Relaxed structures from a DFT study of an N vacancy near the interface of SiO2 on Si3N4

They can include metastable forms and reference structures, such as a clean host or a free molecule. Learned potentials proposed many of the starting structures, and made any amorphous part.

A periodic cell (H11N80O75Si97, charge +3), relaxed in r2SCAN:
263
Lattice="11.3 0 0 0 11.3 0 0.0291 0.0511 25.4063" pbc="T T T"
O 8.345 9 0.004
N 1.75 6.457 0.263
Si 6.806 8.817 0.306
Si 3.104 9.693 0.3
O 9.021 5.837 0.37
N 10.65 7.876 0.427
O 10.423 10.653 0.4
O 6.255 10.366 0.463
O 5.056 6.039 0.725
Si 9.411 2.159 0.762
N 4.155 8.407 0.837
N 1.583 9.204 0.914
Si 1.031 1.989 0.992
O 10.892 2.824 0.975
Si 6.159 4.878 0.997
Si 3.475 3.819 1.138
N 3.604 11.103 1.205
N 8.113 3.048 1.391
Si 10.014 6.571 1.395
O 2.5 2.546 1.488
N 5.093 3.62 1.606
Si 5.349 11.037 1.587
Si 1.528 6.06 1.869
N 6.623 8.078 1.889
N 9.051 0.826 2.002
N 11.219 5.433 1.959
Si 10.48 11.118 1.976
N 0.624 0.835 2.209
N 2.768 4.952 2.219
N 5.945 1.133 2.26
Si 7.583 1.659 2.355
N 7.126 5.374 2.374
Si 4.991 8.332 2.39
Si 1.061 9.001 2.576
Si 8.04 4.005 2.837
Si 3.396 10.498 2.782
Si 7.431 6.981 2.941
N 9.197 7.079 2.918
H 10.022 9.022 2.945
N 10.795 9.682 2.88
Si 5.38 2.667 3
N 4.973 9.983 2.998
N 1.507 7.39 3.054
Si 11.069 4.534 3.418
H 3.832 6.561 3.363
N 6.991 2.837 3.608
Si 2.606 4.064 3.648
N 2.089 9.976 3.595
N 1.018 3.346 3.693
N 9.556 3.811 3.705
N 4.405 7.339 3.673
Si 0.763 1.637 3.778
H 9.822 1.846 4.085
N 3.933 2.949 4.069
N 10.551 1.278 4.494
Si 9.743 6.662 4.547
N 11.244 5.889 4.631
N 6.868 7.322 4.598
Si 1.481 6.696 4.684
N 2.095 1.071 4.838
N 2.542 5.318 4.774
N 8.518 5.491 5.149
Si 5.28 7.108 5.139
H 7.51 2.448 5.241
Si 1.883 10.644 5.176
Si 9.142 3.953 5.443
Si 3.351 2.063 5.465
N 0.322 10.409 5.738
Si 10.279 0.323 5.829
Si 7.85 6.796 5.927
N 9.322 7.744 5.86
N 8.229 2.6 5.966
N 4.876 5.583 6.019
N 1.922 7.646 6.096
Si 3.285 5.029 6.249
N 3.165 10.078 6.177
H 10.999 4.9 6.343
N 8.915 10.681 6.305
N 4.483 1.321 6.461
N 5.091 8.174 6.528
H 5.739 10.439 6.509
N 10.314 4.208 6.628
Si 3.4 8.451 6.723
Si 9.292 9.065 6.903
Si 4.441 10.964 6.894
N 3.314 3.394 7.018
N 10.719 0.825 7.382
Si 5.858 5.266 7.419
N 2.041 5.397 7.377
N 7.05 6.537 7.409
Si 0.326 10.609 7.431
Si 7.595 2.494 7.545
N 6.207 3.562 7.544
Si 4.777 2.593 7.649
Si 1.723 6.974 7.76
Si 6.353 8.117 7.849
N 7.705 9.154 7.763
Si 7.975 10.896 7.793
N 6.801 0.937 7.952
N 10.749 9.257 8.005
N 1.659 0.17 8.12
N 0.727 3.052 8.223
Si 10.369 3.732 8.228
N 3.147 7.755 8.3
Si 2.028 4.066 8.359
Si 0.55 1.422 8.461
N 9.007 2.716 8.531
N 4.237 10.847 8.64
N 4.857 5.506 8.796
N 0.588 7.003 9.036
Si 5.581 0.509 9.177
N 8.835 11.186 9.245
N 4.714 2.067 9.357
Si 4.29 7.043 9.408
N 5.611 8.18 9.436
Si 0.209 8.637 9.404
Si 2.626 10.919 9.393
Si 9.416 1.471 9.646
N 10.41 4.744 9.589
H 5.285 5.02 9.584
N 1.696 9.567 9.908
N 11.107 1.239 10.013
N 1.942 4.688 10.026
H 9.518 4.893 10.043
Si 0.403 5.667 10.192
N 6.339 10.839 10.328
N 2.419 1.002 10.637
Si 3.596 2.188 10.657
Si 7.979 11.26 10.726
Si 5.829 9.234 10.815
N 8.432 1.648 11.022
N 3.916 6.51 11.008
H 8.877 6.977 11.047
N 10.927 8.705 10.991
Si 3.048 5.01 11.319
Si 0.582 0.835 11.466
Si 1.219 9.213 11.529
N 3.771 3.449 11.756
N 11.28 6.199 11.808
Si 10.036 7.479 11.801
O 7.061 8.836 11.829
N 4.462 9.224 11.907
N 8.685 10.804 12.243
Si 3.818 7.658 12.322
N 1.004 10.691 12.322
N 2.09 7.992 12.4
Si 9.068 1.205 12.545
N 10.777 1.598 12.646
O 2.302 5.368 12.718
O 5.633 4.759 12.941
Si 1.232 6.577 12.94
Si 7.433 9.955 13.009
N 6.094 11.099 13.06
N 9.66 8.108 13.343
Si 4.616 10.283 13.349
Si 4.596 3.567 13.365
O 3.278 11.194 13.549
H 10.257 8.903 13.554
O 8.06 1.664 13.741
O 5.443 2.256 13.672
N 4.69 7.072 13.741
Si 6.049 5.984 13.931
O 7.49 6.761 13.867
Si 1.73 10.768 13.874
Si 6.536 1.147 14.035
O 1.292 3.033 14.143
Si 0.142 1.907 14.186
O 0.908 6.849 14.509
Si 8.439 7.937 14.538
N 7.567 9.426 14.634
O 0.876 0.544 14.681
O 3.633 3.791 14.666
O 1.592 9.399 14.672
N 4.846 9.558 14.904
O 10.321 2.311 15.241
O 6.218 5.172 15.332
Si 4.539 7.924 15.253
Si 2.266 3.295 15.44
O 6.42 0.509 15.523
Si 1.57 7.999 15.482
Si 6.294 10.169 15.664
O 3.086 7.594 15.854
O 9.119 7.795 15.987
O 2.434 1.88 16.255
O 5.691 7.422 16.298
O 1.514 4.377 16.42
Si 6.359 5.985 16.731
Si 10.255 2.071 16.843
O 10.522 5.827 16.823
O 0.832 8.253 16.881
O 8.74 1.651 17.12
O 0.078 1.006 17.284
O 7.851 6.102 17.342
Si 9.319 6.812 17.26
O 6.133 9.936 17.262
Si 1.684 0.925 17.404
Si 0.235 4.712 17.412
O 1.961 10.602 17.48
O 10.611 3.417 17.632
O 5.473 5.187 17.774
Si 1.22 9.278 18.103
O 4.665 2.862 18.392
Si 7.96 1.83 18.517
O 6.838 0.721 18.64
O 7.261 3.289 18.619
Si 5.815 10.805 18.608
O 4.37 0.217 18.742
O 9.671 7.534 18.681
O 11.098 9.722 18.742
O 2.252 1.616 18.756
Si 5.794 3.965 18.773
O 0.689 5.2 18.868
Si 3.824 1.695 19.142
O 2.114 8.434 19.186
Si 9.967 8.886 19.552
O 9.059 1.504 19.653
O 8.549 9.632 19.753
O 6.007 9.886 19.933
O 5.744 4.679 20.22
O 3.869 6.631 20.26
Si 0.767 5.04 20.473
Si 2.523 7.524 20.481
O 3.939 2.157 20.689
O 1.853 3.867 20.732
Si 7.356 9.916 20.828
O 1.335 6.498 20.953
Si 4.854 5.668 21.137
O 10.565 8.807 21.078
Si 8.934 1.057 21.2
O 10.649 4.618 21.204
O 7.626 0.105 21.458
Si 3.142 3.289 21.518
O 10.189 0.135 21.639
O 2.869 8.538 21.718
O 8.896 2.501 21.944
O 3.985 4.596 22.013
O 7.271 8.805 22.008
O 5.802 6.581 22.073
Si 10.787 10.029 22.146
Si 10.003 3.622 22.346
O 1.068 10.336 22.388
O 2.634 2.486 22.812
O 11.218 2.717 22.894
Si 6.808 7.535 22.899
Si 2.127 9.257 22.936
O 8.099 6.661 23.364
O 10.108 9.534 23.538
Si 1.326 2.95 23.597
O 9.315 4.416 23.59
O 1.401 4.635 23.711
O 1.218 8.175 23.754
O 3.654 6.654 23.964
O 3.139 9.859 24.09
Si 8.349 5.426 24.381
N 6.069 8.021 24.402
Si 2.532 5.542 24.457
H 9.27 1.728 24.799
O 1.333 1.885 24.833
O 3.424 4.305 25.027
O 6.942 4.803 24.952
Si 4.698 7.261 25.077
Si 9.907 9.335 25.112
Si 0.994 7.96 25.324

A periodic cell (H11N80O75Si97, net moment 1 μB), relaxed in r2SCAN:
263
Lattice="11.3 0 0 0 11.3 0 0.0291 0.0511 25.4063" pbc="T T T"
O 8.271 8.978 0.039
N 1.688 6.392 0.247
O 9.018 5.76 0.342
O 10.389 10.57 0.332
N 10.588 7.791 0.386
Si 6.726 8.83 0.382
Si 3.038 9.703 0.41
O 6.145 10.356 0.492
Si 9.434 2.119 0.729
O 5.042 6.038 0.716
Si 1.043 1.915 0.885
O 10.921 2.773 0.9
N 4.102 8.419 0.92
N 1.511 9.13 0.899
Si 6.144 4.876 0.961
Si 3.482 3.772 1.079
O 2.509 2.481 1.338
N 8.156 3.033 1.345
N 3.491 11.14 1.266
Si 9.989 6.491 1.399
N 5.115 3.587 1.492
Si 5.232 11.041 1.628
N 9.071 0.786 1.94
N 11.178 5.327 1.939
Si 1.492 5.953 1.853
Si 10.482 11.039 1.91
N 6.548 8.118 1.968
N 0.645 0.724 2.053
N 5.964 1.134 2.158
N 2.751 4.865 2.166
Si 7.598 1.629 2.295
N 7.126 5.354 2.333
Si 4.905 8.456 2.517
Si 1.063 8.879 2.57
Si 8.056 3.975 2.808
N 10.789 9.616 2.834
Si 5.407 2.647 2.905
N 9.177 7.024 2.899
Si 7.387 6.966 2.953
N 1.455 7.253 3.026
H 10.002 8.989 2.975
Si 3.225 10.835 2.989
N 4.843 10.109 3.064
Si 11.089 4.415 3.411
H 3.761 6.641 3.438
N 7.011 2.802 3.543
Si 0.906 1.48 3.63
N 1.058 3.216 3.587
Si 2.642 3.981 3.623
N 2.137 9.697 3.567
N 9.56 3.722 3.71
N 4.374 7.382 3.755
N 4.026 2.909 3.92
H 10.042 1.917 4.075
N 2.435 0.725 4.287
N 10.687 1.2 4.409
Si 9.755 6.573 4.519
N 11.253 5.776 4.616
N 6.856 7.293 4.607
N 2.574 5.257 4.728
Si 1.51 6.588 4.681
N 8.493 5.439 5.083
Si 1.922 10.46 5.077
H 7.442 2.419 5.246
Si 5.27 7.07 5.192
Si 9.097 3.906 5.445
Si 3.392 2.391 5.53
N 0.388 10.433 5.709
Si 10.345 0.299 5.775
N 9.356 7.667 5.827
Si 7.857 6.744 5.908
N 8.146 2.587 5.975
N 4.898 5.537 6.025
N 1.96 7.505 6.118
Si 3.349 4.715 6.16
N 3.091 10.03 6.255
N 8.99 10.629 6.251
H 10.961 4.829 6.354
H 5.545 10.643 6.355
N 5.114 8.171 6.562
N 4.223 1.516 6.748
N 10.232 4.192 6.653
Si 3.409 8.404 6.773
Si 9.357 9.012 6.852
Si 4.284 11.091 6.94
N 10.765 0.842 7.323
Si 5.849 5.198 7.436
N 7.072 6.476 7.39
Si 0.394 10.63 7.406
N 2.232 5.138 7.45
Si 7.523 2.416 7.568
N 6.148 3.49 7.689
Si 1.826 6.751 7.744
N 7.759 9.091 7.708
Si 8.038 10.83 7.739
Si 6.389 8.06 7.845
N 6.846 0.798 7.906
N 10.818 9.248 7.934
N 1.678 0.2 8.15
Si 4.698 2.579 8.126
N 0.602 3.125 8.344
Si 10.274 3.757 8.271
N 3.17 7.651 8.322
Si 0.561 1.468 8.439
N 8.963 2.668 8.535
Si 1.962 4.036 8.71
N 4.248 10.809 8.677
N 4.948 5.505 8.848
N 3.288 3.08 8.951
N 0.598 6.937 8.964
Si 5.695 0.339 9.218
N 8.921 11.108 9.19
Si 0.267 8.588 9.316
Si 4.318 6.977 9.431
Si 2.641 10.942 9.441
N 5.653 8.101 9.452
Si 9.44 1.41 9.602
N 10.226 4.849 9.596
H 5.329 4.976 9.626
N 5.136 1.825 9.725
N 1.72 9.535 9.881
N 11.118 1.202 9.989
H 9.359 4.849 10.115
N 1.698 4.802 10.234
Si 0.249 5.727 10.232
N 6.497 10.608 10.283
Si 3.614 2.264 10.457
N 2.455 0.958 10.691
Si 8.081 11.13 10.675
Si 5.885 9.108 10.83
N 10.923 8.683 10.904
N 8.463 1.53 10.988
N 3.877 6.474 11.033
H 8.814 7.05 11.061
Si 0.686 0.832 11.393
Si 2.94 5.003 11.387
Si 1.197 9.202 11.481
N 3.705 3.464 11.742
Si 9.991 7.543 11.789
N 11.177 6.249 11.868
O 7.045 8.713 11.937
N 4.477 9.171 11.893
N 8.729 10.713 12.237
Si 3.783 7.63 12.312
N 0.968 10.658 12.305
N 2.057 8.003 12.413
Si 9.113 1.128 12.497
N 10.809 1.577 12.605
O 2.259 5.416 12.819
O 5.664 4.745 12.939
Si 1.169 6.611 12.96
Si 7.441 9.921 12.999
N 6.105 11.063 13.02
Si 4.584 3.543 13.264
N 9.641 8.168 13.345
Si 4.619 10.254 13.294
H 10.197 8.999 13.527
O 3.283 11.156 13.518
O 5.466 2.251 13.596
O 8.091 1.598 13.694
N 4.683 7.054 13.751
Si 1.728 10.757 13.823
Si 6.04 5.968 13.931
O 7.495 6.749 13.935
Si 6.544 1.134 13.957
Si 0.156 1.903 14.13
O 1.278 3.06 14.128
O 0.853 6.896 14.54
Si 8.439 7.96 14.544
O 3.665 3.758 14.627
O 0.922 0.565 14.65
O 1.581 9.434 14.705
N 7.57 9.445 14.652
N 4.845 9.555 14.88
O 10.334 2.294 15.206
Si 4.535 7.926 15.237
Si 2.289 3.311 15.386
O 6.194 5.17 15.35
O 6.402 0.53 15.471
Si 1.562 8.028 15.483
Si 6.28 10.191 15.623
O 3.079 7.613 15.852
O 9.144 7.835 15.992
O 2.438 1.908 16.242
O 5.675 7.437 16.315
O 1.552 4.408 16.383
Si 6.362 6.008 16.721
Si 10.275 2.091 16.802
O 10.53 5.841 16.799
O 0.844 8.27 16.904
O 8.753 1.711 17.111
Si 9.334 6.832 17.24
O 6.126 9.97 17.232
O 0.08 1.018 17.274
O 7.867 6.122 17.318
Si 1.69 0.952 17.377
Si 0.27 4.738 17.362
O 1.962 10.63 17.497
O 10.658 3.434 17.587
O 5.512 5.226 17.809
Si 1.217 9.306 18.111
O 4.697 2.895 18.371
Si 7.984 1.846 18.515
O 6.853 0.743 18.613
Si 5.824 10.831 18.576
O 4.384 0.255 18.72
O 2.266 1.651 18.73
O 7.287 3.304 18.677
O 9.683 7.536 18.675
O 11.084 9.741 18.744
Si 5.819 3.994 18.793
O 0.714 5.239 18.821
Si 3.838 1.734 19.109
O 2.112 8.483 19.213
O 9.086 1.463 19.631
Si 9.966 8.886 19.555
O 8.537 9.607 19.776
O 6.002 9.908 19.902
O 5.738 4.708 20.241
O 3.863 6.677 20.28
Si 0.767 5.068 20.425
Si 2.512 7.568 20.508
O 3.957 2.203 20.653
O 1.859 3.899 20.674
Si 7.33 9.918 20.832
O 1.323 6.521 20.93
O 10.636 4.636 21.123
O 10.576 8.795 21.07
Si 8.933 1.045 21.189
Si 4.844 5.704 21.154
O 7.602 0.12 21.431
Si 3.135 3.319 21.483
O 10.157 0.103 21.664
O 2.836 8.571 21.753
O 8.885 2.511 21.884
O 3.963 4.622 22.002
O 7.201 8.834 22.026
O 5.784 6.606 22.096
Si 10.75 9.99 22.183
Si 9.984 3.649 22.28
O 1.018 10.321 22.458
O 2.611 2.483 22.739
O 11.207 2.749 22.803
Si 6.758 7.572 22.959
Si 2.095 9.248 23.009
O 8.072 6.712 23.383
Si 1.307 2.951 23.538
O 9.276 4.461 23.487
O 10.007 9.445 23.513
O 1.401 4.63 23.651
O 1.17 8.127 23.744
O 3.618 6.686 23.992
O 3.085 9.842 24.168
Si 8.324 5.432 24.355
Si 2.516 5.536 24.448
N 6.009 8.044 24.443
O 1.29 1.83 24.71
H 9.282 1.706 24.756
O 6.915 4.809 24.896
O 3.419 4.294 24.967
Si 4.638 7.297 25.146
Si 9.836 9.246 25.107
Si 0.944 7.905 25.323

A periodic cell (H11N80O75Si97, net moment 1 μB), relaxed in r2SCAN:
263
Lattice="11.3 0 0 0 11.3 0 0.0291 0.0511 25.4063" pbc="T T T"
N 1.747 6.418 0.305
Si 6.828 8.676 0.255
Si 3.16 9.668 0.298
O 6.276 10.212 0.257
O 10.449 10.597 0.328
O 8.962 5.869 0.361
N 10.668 7.838 0.394
Si 9.536 2.203 0.713
O 5.003 5.912 0.778
N 4.141 8.318 0.812
N 1.606 9.21 0.841
O 11.019 2.862 0.916
Si 1.12 1.97 1.042
Si 6.117 4.776 1.094
N 3.7 11.075 1.101
N 8.226 3.071 1.338
Si 3.466 3.783 1.343
Si 9.978 6.587 1.39
Si 5.427 10.923 1.411
O 2.536 2.484 1.688
N 5.076 3.517 1.782
N 6.602 7.969 1.823
N 9.17 0.838 1.871
N 6.14 1.022 1.937
Si 1.486 6.077 1.926
Si 10.545 11.111 1.902
N 11.163 5.455 1.969
N 0.645 0.832 2.202
Si 7.697 1.602 2.199
N 2.692 4.935 2.329
N 7.104 5.296 2.431
Si 4.984 8.345 2.366
Si 1.164 9.095 2.53
Si 8.032 3.92 2.837
N 10.864 9.715 2.833
Si 7.382 6.937 2.942
N 9.139 7.106 2.883
H 10.121 9.024 2.891
N 5.098 9.97 2.856
Si 3.574 10.814 2.875
Si 5.457 2.277 2.999
N 1.41 7.47 3.025
Si 10.976 4.6 3.447
N 7.095 2.622 3.526
H 3.654 6.741 3.47
N 2.233 9.993 3.514
N 0.879 3.415 3.73
N 4.391 7.4 3.676
Si 0.773 1.678 3.79
N 9.497 3.842 3.754
Si 2.365 4.255 3.865
H 9.844 1.982 4.126
N 10.528 1.307 4.446
Si 9.654 6.716 4.519
N 11.152 5.982 4.631
N 6.825 7.391 4.575
N 2.15 1.118 4.725
N 2.415 5.687 4.731
Si 1.328 6.919 4.702
Si 3.721 1.913 4.994
N 3.375 3.546 5.038
N 8.432 5.554 5.11
Si 1.924 10.702 5.058
H 7.479 2.457 5.222
Si 5.243 7.193 5.151
Si 9.048 4.033 5.478
N 0.36 10.485 5.665
Si 10.298 0.35 5.779
N 9.276 7.786 5.83
Si 7.79 6.856 5.915
N 8.126 2.695 5.99
Si 3.298 5.009 5.971
N 4.872 5.66 6.023
N 1.84 7.716 6.193
N 3.097 10.147 6.206
N 8.942 10.7 6.262
H 10.852 5.046 6.401
H 5.587 10.659 6.399
N 5.066 8.272 6.539
N 4.249 1.538 6.623
N 10.177 4.345 6.682
Si 3.357 8.527 6.775
Si 9.309 9.096 6.873
Si 4.312 11.133 6.93
N 10.739 0.879 7.324
N 2.274 5.195 7.376
Si 5.807 5.279 7.432
N 7.013 6.566 7.394
Si 0.376 10.67 7.368
Si 7.5 2.498 7.566
N 6.094 3.556 7.641
Si 1.818 6.816 7.731
N 7.709 9.173 7.729
Si 8.006 10.907 7.744
Si 6.336 8.15 7.84
N 6.825 0.878 7.915
N 10.783 9.305 7.928
N 1.655 0.235 8.132
Si 4.704 2.558 8.058
N 0.598 3.176 8.278
Si 10.264 3.815 8.265
N 3.165 7.706 8.31
Si 0.548 1.514 8.414
N 8.946 2.732 8.534
Si 1.974 4.077 8.626
N 4.236 10.865 8.665
N 3.282 3.087 8.847
N 4.909 5.553 8.845
N 0.582 6.969 8.94
Si 5.684 0.382 9.222
N 8.9 11.171 9.191
Si 0.246 8.627 9.293
Si 4.3 7.031 9.428
Si 2.617 10.983 9.418
N 5.62 8.165 9.451
Si 9.426 1.469 9.599
N 10.232 4.874 9.611
H 5.284 5.004 9.611
N 5.122 1.875 9.69
N 1.707 9.567 9.859
N 11.111 1.278 9.977
N 1.727 4.844 10.161
H 9.402 4.815 10.182
Si 0.262 5.756 10.207
N 6.479 10.659 10.292
Si 3.591 2.31 10.398
N 2.441 1.004 10.661
Si 8.067 11.184 10.677
Si 5.873 9.153 10.836
N 10.914 8.707 10.886
N 8.452 1.583 10.991
N 3.873 6.514 11.027
H 8.809 7.067 11.041
Si 2.944 5.037 11.347
Si 0.674 0.874 11.377
Si 1.19 9.229 11.459
N 3.693 3.491 11.695
N 11.181 6.27 11.841
Si 9.987 7.56 11.767
O 7.045 8.749 11.924
N 4.472 9.199 11.905
N 8.718 10.755 12.233
Si 3.775 7.658 12.312
N 0.971 10.69 12.278
N 2.046 8.027 12.397
Si 9.098 1.169 12.499
N 10.798 1.601 12.6
O 2.248 5.425 12.778
O 5.625 4.759 12.919
Si 1.166 6.625 12.935
Si 7.444 9.945 13
N 6.101 11.078 13.032
Si 4.551 3.551 13.242
N 9.633 8.177 13.325
Si 4.618 10.267 13.313
H 10.199 8.996 13.525
O 3.275 11.157 13.532
O 5.438 2.261 13.585
O 8.066 1.634 13.691
N 4.668 7.07 13.747
Si 1.715 10.76 13.807
Si 6.024 5.979 13.908
O 7.476 6.764 13.895
Si 6.526 1.155 13.962
Si 0.131 1.897 14.135
O 1.231 3.073 14.166
O 0.851 6.886 14.516
Si 8.431 7.956 14.523
O 0.911 0.564 14.637
O 3.626 3.753 14.608
N 7.58 9.453 14.649
O 1.545 9.431 14.68
N 4.854 9.562 14.896
O 10.285 2.224 15.205
Si 4.529 7.932 15.242
O 6.2 5.171 15.316
Si 2.271 3.289 15.406
O 6.397 0.542 15.476
Si 1.545 8.024 15.46
Si 6.295 10.199 15.631
O 3.064 7.631 15.84
O 9.137 7.78 15.964
O 2.448 1.868 16.229
O 5.652 7.414 16.324
O 1.536 4.352 16.443
Si 6.345 5.98 16.707
Si 10.255 2.006 16.8
O 10.518 5.788 16.81
O 0.817 8.241 16.877
O 8.759 1.558 17.143
Si 9.322 6.79 17.226
O 6.174 9.96 17.241
O 0.096 0.969 17.257
O 7.843 6.101 17.319
Si 1.704 0.898 17.358
Si 0.226 4.666 17.396
O 1.975 10.573 17.477
O 10.591 3.369 17.568
O 5.488 5.149 17.755
Si 1.219 9.254 18.094
O 4.698 2.804 18.357
Si 7.985 1.792 18.534
O 7.293 3.258 18.587
Si 5.843 10.774 18.609
O 4.386 0.168 18.733
O 6.843 0.708 18.701
O 2.272 1.582 18.717
Si 5.816 3.919 18.736
O 9.687 7.499 18.653
O 11.096 9.707 18.733
O 0.613 5.115 18.886
Si 3.841 1.651 19.11
O 2.092 8.389 19.183
Si 9.983 8.839 19.537
O 9.069 1.486 19.686
O 8.559 9.565 19.758
O 6.031 9.841 19.927
O 5.746 4.616 20.188
O 3.828 6.536 20.195
Si 0.742 4.963 20.49
Si 2.503 7.453 20.465
O 3.943 2.108 20.655
O 1.844 3.798 20.705
Si 7.372 9.837 20.845
O 1.311 6.431 20.932
O 10.601 8.733 21.047
Si 4.831 5.601 21.088
Si 8.974 0.983 21.222
O 10.657 4.529 21.276
Si 3.133 3.224 21.497
O 7.67 11.32 21.478
O 10.245 0.057 21.593
O 2.888 8.439 21.703
O 8.947 2.402 22.009
O 3.987 4.524 21.97
O 5.764 6.543 21.99
O 7.268 8.709 22.003
Si 10.833 9.95 22.128
Si 10.03 3.539 22.445
O 1.114 10.244 22.358
O 2.643 2.413 22.782
Si 6.785 7.418 22.882
Si 2.17 9.167 22.943
O 11.259 2.652 22.994
O 8.051 6.483 23.29
O 10.119 9.466 23.491
Si 1.394 2.897 23.656
O 9.307 4.322 23.671
O 1.46 4.574 23.715
O 1.243 8.091 23.741
O 3.671 6.505 23.997
O 3.194 9.771 24.055
Si 8.296 5.34 24.426
N 6.073 7.841 24.388
Si 2.538 5.456 24.565
H 9.401 1.785 24.745
O 1.503 1.858 24.895
O 6.894 4.726 25.014
Si 4.692 7.147 25.121
Si 9.925 9.272 25.08
O 3.347 4.196 25.198
Si 1.023 7.934 25.331
O 8.396 8.918 25.327
